Relaxed structures from a DFT study of H2S adsorbed on fluorinated bixbyite Y2O3(111), with 3.1 bridging F per nm²

They can include metastable forms and reference structures, such as a clean host or a free molecule. Learned potentials proposed many of the starting structures, and made any amorphous part.

A slab (F12H2O66SY48), relaxed in r2SCAN+rVV10 with the first 43 atoms held:
129
Lattice="14.9658 0 0 -7.4829 12.9608 0 0 0 26" pbc="T T F"
F 4.047 0.017 5.001
F 12.923 3.493 5
F 5.474 9.456 5.006
F 0.049 6.609 5.212
F -1.782 9.61 5.212
F 1.732 9.696 5.212
O 3.622 6.319 5.573
O -3.82 6.661 5.574
O 0.197 12.935 5.573
O 10.936 0.109 5.799
O 9.258 3.16 5.781
O 2.113 3.43 5.799
O 5.593 3.358 5.781
O 7.597 6.435 5.781
O 9.4 9.412 5.8
Y -1.974 5.538 6.064
Y 3.67 8.479 6.064
Y -1.698 11.896 6.064
Y 3.773 2.04 6.223
Y 7.346 2.067 6.154
Y 11.31 2.242 6.223
Y 9.499 5.325 6.154
Y 5.602 5.561 6.154
Y 7.366 8.671 6.223
Y 0 8.637 6.348
Y 1.764 5.469 6.401
Y -3.626 8.694 6.401
Y 1.86 11.75 6.401
Y 0.272 2.369 6.498
Y -5.563 11.536 6.499
Y 5.291 12.004 6.497
O 1.866 0.789 6.745
O 13.347 1.215 6.743
O 7.237 10.947 6.746
O 5.519 0.789 7.097
O 11.52 4.381 7.097
O -0.263 4.499 7.071
O 5.409 7.783 7.095
O 3.713 10.479 7.072
O -3.451 10.934 7.072
O -1.658 7.551 7.281
O 1.77 7.746 7.28
O -0.112 10.617 7.281
O 7.578 2.32 8.297
O 5.694 5.233 8.299
O 9.16 5.4 8.295
O 11.043 1.948 8.457
O 3.649 2.418 8.462
O 7.751 8.585 8.457
O 2.031 5.149 8.618
O -4.045 8.62 8.616
O 2.009 12.151 8.612
O 0.251 2.144 8.721
O -5.745 11.663 8.724
O 5.501 12.102 8.719
Y 2.118 0.927 9.1
Y 13.099 1.364 9.097
Y 7.233 10.657 9.097
Y 5.634 1.332 9.188
Y 10.989 4.21 9.185
Y 5.814 7.411 9.188
Y 0.001 4.322 9.303
Y 7.478 4.318 9.346
Y -3.735 10.783 9.313
Y 3.737 10.803 9.3
Y 9.149 1.233 9.446
Y 9.32 7.304 9.445
Y 3.969 4.42 9.453
Y 1.866 7.274 9.509
Y -2.13 7.701 9.51
Y 0.254 10.951 9.496
O -0.257 6.494 9.886
O 1.988 9.497 9.877
O -1.72 9.921 9.859
O 4.031 -0.001 10.003
O 12.94 3.481 9.996
O 5.476 9.465 9.994
O 7.216 0.068 10.163
O 11.295 6.209 10.164
O 3.92 6.681 10.171
O 5.788 3.221 10.373
O 9.275 3.402 10.368
O 7.372 6.331 10.37
O 13.195 0.88 11.33
O 1.651 1.089 11.331
O 7.605 10.982 11.33
O 9.571 0.865 11.533
O 0.271 4.157 11.534
O 3.442 4.244 11.539
O 9.435 7.857 11.525
O 3.749 11.125 11.529
O -3.998 10.618 11.568
O 1.611 7.431 11.846
O -1.906 7.843 11.845
O 0.266 10.688 11.813
Y -0.28 6.277 12.109
Y 2.184 9.601 12.104
Y -1.856 10.064 12.107
Y -1.756 3.164 12.203
Y 5.612 9.857 12.2
Y -3.86 12.89 12.207
Y -7.483 12.959 12.26
Y 3.641 6.388 12.406
Y -3.799 6.583 12.397
Y 0.135 12.944 12.394
Y 9.367 3.07 12.518
Y 5.455 3.311 12.522
Y 7.61 6.572 12.521
Y 9.156 9.703 12.55
Y 11.308 0.159 12.553
Y 1.964 3.089 12.554
O -2.114 5.207 12.807
O 4.017 8.534 12.802
O -1.907 12.199 12.824
O 7.369 2.203 12.883
O 9.363 5.273 12.873
O 5.692 5.481 12.884
O 7.263 8.674 13.049
O 3.806 1.958 13.061
O 11.362 2.317 13.06
F -0.053 2.031 13.4
F 5.747 11.897 13.4
F -5.694 11.982 13.403
F 2.018 5.153 13.615
F 2.008 12.14 13.615
F -4.229 8.494 13.763
H -2.799 9.102 14.816
H -1.876 10.834 15.026
S -1.53 9.53 15.069

A slab (F12H2O66SY48), relaxed in r2SCAN+rVV10 with the first 43 atoms held:
129
Lattice="14.9658 0 0 -7.4829 12.9608 0 0 0 26" pbc="T T F"
F 4.047 0.017 5.001
F 12.923 3.493 5
F 5.474 9.456 5.006
F 0.049 6.609 5.212
F -1.782 9.61 5.212
F 1.732 9.696 5.212
O 3.622 6.319 5.573
O -3.82 6.661 5.574
O 0.197 12.935 5.573
O 10.936 0.109 5.799
O 9.258 3.16 5.781
O 2.113 3.43 5.799
O 5.593 3.358 5.781
O 7.597 6.435 5.781
O 9.4 9.412 5.8
Y -1.974 5.538 6.064
Y 3.67 8.479 6.064
Y -1.698 11.896 6.064
Y 3.773 2.04 6.223
Y 7.346 2.067 6.154
Y 11.31 2.242 6.223
Y 9.499 5.325 6.154
Y 5.602 5.561 6.154
Y 7.366 8.671 6.223
Y 0 8.637 6.348
Y 1.764 5.469 6.401
Y -3.626 8.694 6.401
Y 1.86 11.75 6.401
Y 0.272 2.369 6.498
Y -5.563 11.536 6.499
Y 5.291 12.004 6.497
O 1.866 0.789 6.745
O 13.347 1.215 6.743
O 7.237 10.947 6.746
O 5.519 0.789 7.097
O 11.52 4.381 7.097
O -0.263 4.499 7.071
O 5.409 7.783 7.095
O 3.713 10.479 7.072
O -3.451 10.934 7.072
O -1.658 7.551 7.281
O 1.77 7.746 7.28
O -0.112 10.617 7.281
O 7.581 2.323 8.295
O 5.704 5.234 8.297
O 9.169 5.409 8.299
O 11.044 1.951 8.458
O 3.651 2.419 8.458
O 7.754 8.588 8.462
O 2.039 5.142 8.612
O -4.037 8.623 8.618
O 2.006 12.15 8.616
O 0.25 2.14 8.719
O -5.75 11.666 8.722
O 5.493 12.1 8.723
Y 2.118 0.93 9.099
Y 13.097 1.363 9.096
Y 7.23 10.659 9.101
Y 5.637 1.334 9.186
Y 10.995 4.216 9.189
Y 5.823 7.411 9.187
Y 0.005 4.318 9.3
Y 7.485 4.321 9.346
Y -3.737 10.793 9.304
Y 3.725 10.8 9.311
Y 9.15 1.233 9.446
Y 3.978 4.417 9.447
Y 1.876 7.262 9.496
Y 9.329 7.309 9.454
Y -2.114 7.703 9.51
Y 0.25 10.951 9.508
O -0.248 6.486 9.878
O 1.969 9.487 9.857
O -1.73 9.931 9.887
O 4.03 0.009 9.996
O 12.944 3.481 9.993
O 5.468 9.465 10.005
O 7.215 0.07 10.165
O 11.311 6.22 10.172
O 3.937 6.675 10.165
O 5.793 3.223 10.369
O 9.281 3.407 10.37
O 7.38 6.334 10.372
O 13.195 0.878 11.328
O 1.65 1.09 11.33
O 7.601 10.981 11.332
O 9.571 0.858 11.525
O 0.28 4.146 11.527
O 3.449 4.237 11.534
O 9.44 7.853 11.54
O -4.017 10.644 11.534
O 3.715 11.107 11.564
O 1.645 7.387 11.811
O -1.849 7.844 11.846
O 0.26 10.684 11.842
Y -0.254 6.263 12.107
Y 2.156 9.54 12.102
Y -1.907 10.058 12.111
Y -1.75 3.167 12.199
Y 5.612 9.855 12.208
Y -3.861 12.895 12.204
Y 7.483 12.957 12.26
Y 3.66 6.367 12.393
Y -3.767 6.608 12.406
Y 0.123 12.95 12.402
Y 9.372 3.079 12.521
Y 5.462 3.308 12.519
Y 7.626 6.576 12.522
Y 11.308 0.173 12.551
Y 1.968 3.083 12.553
Y 9.178 9.711 12.554
O -2.097 5.21 12.801
O 4.033 8.514 12.847
O -1.914 12.183 12.806
O 7.371 2.209 12.875
O 9.387 5.286 12.884
O 5.708 5.474 12.881
O 11.366 2.327 13.049
O 3.81 1.959 13.059
O 7.277 8.681 13.059
F -0.051 2.031 13.399
F 5.742 11.896 13.401
F -5.695 11.986 13.399
F 2.018 5.155 13.607
F -4.022 8.636 13.612
F 1.997 12.347 13.746
H 2.974 9.057 14.705
H 1.94 10.735 14.871
S 1.718 9.413 15.092

A slab (F12H2O66SY48), relaxed in r2SCAN+rVV10 with the first 43 atoms held:
129
Lattice="14.9658 0 0 -7.4829 12.9608 0 0 0 26" pbc="T T F"
F 4.047 0.017 5.001
F 12.923 3.493 5
F 5.474 9.456 5.006
F 0.049 6.609 5.212
F -1.782 9.61 5.212
F 1.732 9.696 5.212
O 3.622 6.319 5.573
O -3.82 6.661 5.574
O 0.197 12.935 5.573
O 10.936 0.109 5.799
O 9.258 3.16 5.781
O 2.113 3.43 5.799
O 5.593 3.358 5.781
O 7.597 6.435 5.781
O 9.4 9.412 5.8
Y -1.974 5.538 6.064
Y 3.67 8.479 6.064
Y -1.698 11.896 6.064
Y 3.773 2.04 6.223
Y 7.346 2.067 6.154
Y 11.31 2.242 6.223
Y 9.499 5.325 6.154
Y 5.602 5.561 6.154
Y 7.366 8.671 6.223
Y 0 8.637 6.348
Y 1.764 5.469 6.401
Y -3.626 8.694 6.401
Y 1.86 11.75 6.401
Y 0.272 2.369 6.498
Y -5.563 11.536 6.499
Y 5.291 12.004 6.497
O 1.866 0.789 6.745
O 13.347 1.215 6.743
O 7.237 10.947 6.746
O 5.519 0.789 7.097
O 11.52 4.381 7.097
O -0.263 4.499 7.071
O 5.409 7.783 7.095
O 3.713 10.479 7.072
O -3.451 10.934 7.072
O -1.658 7.551 7.281
O 1.77 7.746 7.28
O -0.112 10.617 7.281
O 7.582 2.316 8.3
O 5.7 5.234 8.3
O 9.166 5.406 8.3
O 11.038 1.946 8.46
O 3.652 2.424 8.46
O 7.756 8.583 8.461
O 2.038 5.151 8.616
O -4.04 8.617 8.617
O 2.002 12.146 8.618
O 0.25 2.142 8.717
O -5.751 11.668 8.72
O 5.5 12.1 8.718
Y 2.119 0.932 9.096
Y 13.097 1.364 9.095
Y 7.234 10.656 9.099
Y 5.636 1.335 9.188
Y 10.989 4.208 9.188
Y 5.822 7.411 9.189
Y 0.004 4.321 9.297
Y 7.483 4.317 9.347
Y -3.739 10.793 9.297
Y 3.737 10.8 9.3
Y 9.147 1.224 9.459
Y 3.972 4.422 9.455
Y 1.872 7.279 9.509
Y 9.329 7.306 9.458
Y -2.114 7.694 9.51
Y 0.238 10.94 9.509
O -0.238 6.487 9.882
O 1.981 9.508 9.882
O -1.744 9.918 9.882
O 4.031 0.011 9.991
O 12.939 3.482 9.99
O 5.482 9.462 10.005
O 7.21 0.056 10.172
O 11.307 6.213 10.173
O 3.928 6.684 10.172
O 5.79 3.224 10.374
O 9.276 3.399 10.374
O 7.381 6.332 10.374
O 13.193 0.881 11.322
O 1.652 1.098 11.325
O 7.607 10.975 11.335
O 9.559 0.85 11.549
O 0.273 4.134 11.516
O 3.442 4.252 11.546
O -4.035 10.652 11.516
O 3.764 11.12 11.524
O 9.443 7.849 11.55
O 1.627 7.446 11.837
O -1.847 7.824 11.838
O 0.218 10.642 11.836
Y -0.237 6.252 12.114
Y 2.175 9.626 12.11
Y -1.946 10.034 12.114
Y -1.758 3.16 12.198
Y 5.623 9.873 12.213
Y -3.862 12.901 12.2
Y 0.002 0.002 12.254
Y 3.64 6.388 12.397
Y -3.757 6.597 12.401
Y 0.114 12.912 12.402
Y 1.96 3.085 12.548
Y 9.364 3.064 12.525
Y 5.46 3.313 12.526
Y 7.629 6.566 12.524
Y 9.188 9.718 12.549
Y 11.31 0.15 12.557
O -2.092 5.203 12.805
O 4.017 8.536 12.819
O -1.928 12.165 12.806
O 7.363 2.188 12.883
O 9.386 5.277 12.881
O 5.699 5.487 12.877
O 3.808 1.965 13.054
O 11.359 2.31 13.054
O 7.289 8.676 13.082
F -0.053 2.031 13.394
F 5.755 11.923 13.373
F -5.691 11.992 13.392
F 1.935 5.189 13.566
F -3.953 8.686 13.569
F 2.011 12.038 13.565
H 4.531 8.77 14.747
H 6.414 8.884 14.986
S 5.341 9.182 15.758

A slab (F12H2O66SY48), relaxed in r2SCAN+rVV10 with the first 43 atoms held:
129
Lattice="14.9658 0 0 -7.4829 12.9608 0 0 0 26" pbc="T T F"
F 4.047 0.017 5.001
F 12.923 3.493 5
F 5.474 9.456 5.006
F 0.049 6.609 5.212
F -1.782 9.61 5.212
F 1.732 9.696 5.212
O 3.622 6.319 5.573
O -3.82 6.661 5.574
O 0.197 12.935 5.573
O 10.936 0.109 5.799
O 9.258 3.16 5.781
O 2.113 3.43 5.799
O 5.593 3.358 5.781
O 7.597 6.435 5.781
O 9.4 9.412 5.8
Y -1.974 5.538 6.064
Y 3.67 8.479 6.064
Y -1.698 11.896 6.064
Y 3.773 2.04 6.223
Y 7.346 2.067 6.154
Y 11.31 2.242 6.223
Y 9.499 5.325 6.154
Y 5.602 5.561 6.154
Y 7.366 8.671 6.223
Y 0 8.637 6.348
Y 1.764 5.469 6.401
Y -3.626 8.694 6.401
Y 1.86 11.75 6.401
Y 0.272 2.369 6.498
Y -5.563 11.536 6.499
Y 5.291 12.004 6.497
O 1.866 0.789 6.745
O 13.347 1.215 6.743
O 7.237 10.947 6.746
O 5.519 0.789 7.097
O 11.52 4.381 7.097
O -0.263 4.499 7.071
O 5.409 7.783 7.095
O 3.713 10.479 7.072
O -3.451 10.934 7.072
O -1.658 7.551 7.281
O 1.77 7.746 7.28
O -0.112 10.617 7.281
O 7.582 2.32 8.292
O 5.713 5.227 8.291
O 9.162 5.401 8.291
O 11.049 1.949 8.455
O 3.655 2.41 8.456
O 7.751 8.593 8.457
O 2.041 5.134 8.612
O -4.05 8.629 8.614
O 1.996 12.145 8.622
O 0.258 2.147 8.728
O -5.737 11.664 8.729
O 5.485 12.102 8.729
Y 2.114 0.932 9.077
Y 13.103 1.367 9.098
Y 7.225 10.662 9.101
Y 5.645 1.34 9.18
Y 10.994 4.21 9.185
Y 5.822 7.412 9.184
Y 0.012 4.345 9.327
Y 7.488 4.324 9.345
Y -3.715 10.774 9.317
Y 3.707 10.79 9.337
Y 9.157 1.235 9.422
Y 3.983 4.417 9.441
Y 9.318 7.305 9.441
Y 1.889 7.258 9.504
Y -2.134 7.68 9.485
Y 0.237 10.938 9.522
O -0.248 6.509 9.885
O 1.95 9.484 9.907
O -1.728 9.903 9.904
O 4.04 0.009 10.008
O -2.013 3.491 10.001
O 5.469 9.469 10.006
O 3.961 6.649 10.149
O 7.209 0.084 10.189
O 11.271 6.201 10.15
O 5.806 3.216 10.367
O 9.279 3.401 10.368
O 7.381 6.335 10.367
O 13.201 0.886 11.327
O 1.665 1.068 11.336
O 7.616 10.991 11.33
O 9.6 0.866 11.502
O 3.469 4.205 11.525
O 9.431 7.869 11.523
O 0.298 4.197 11.574
O -3.952 10.678 11.59
O 3.699 11.104 11.588
O -1.965 7.811 11.733
O 1.702 7.315 11.758
O 0.216 10.748 11.813
Y -3.971 12.919 12.14
Y -1.735 3.207 12.208
Y -0.282 6.386 12.157
Y 2.113 9.483 12.189
Y 5.586 9.85 12.213
Y -1.874 9.914 12.191
Y 7.461 12.959 12.263
Y 7.751 -0.001 12.373
Y 3.675 6.354 12.395
Y -3.794 6.596 12.386
Y 9.382 3.09 12.519
Y 5.474 3.296 12.51
Y 7.615 6.584 12.517
Y 9.176 9.712 12.548
Y 11.331 0.17 12.559
Y 1.978 3.115 12.575
O -2.102 5.239 12.808
O 4.023 8.498 12.792
O 7.385 2.175 12.883
O 9.363 5.285 12.877
O 5.733 5.449 12.872
O 11.373 2.343 13.036
O 3.833 1.914 13.056
O 7.28 8.692 13.06
O -1.928 12.207 13.102
F -0.04 2.034 13.394
F 5.749 11.906 13.404
F -5.704 12 13.402
F -4.01 8.635 13.582
F 2.189 5.077 13.693
F 2.022 12.37 13.703
H -1.988 12.439 14.036
S 0.016 8.906 14.133
H -0.089 7.972 15.094
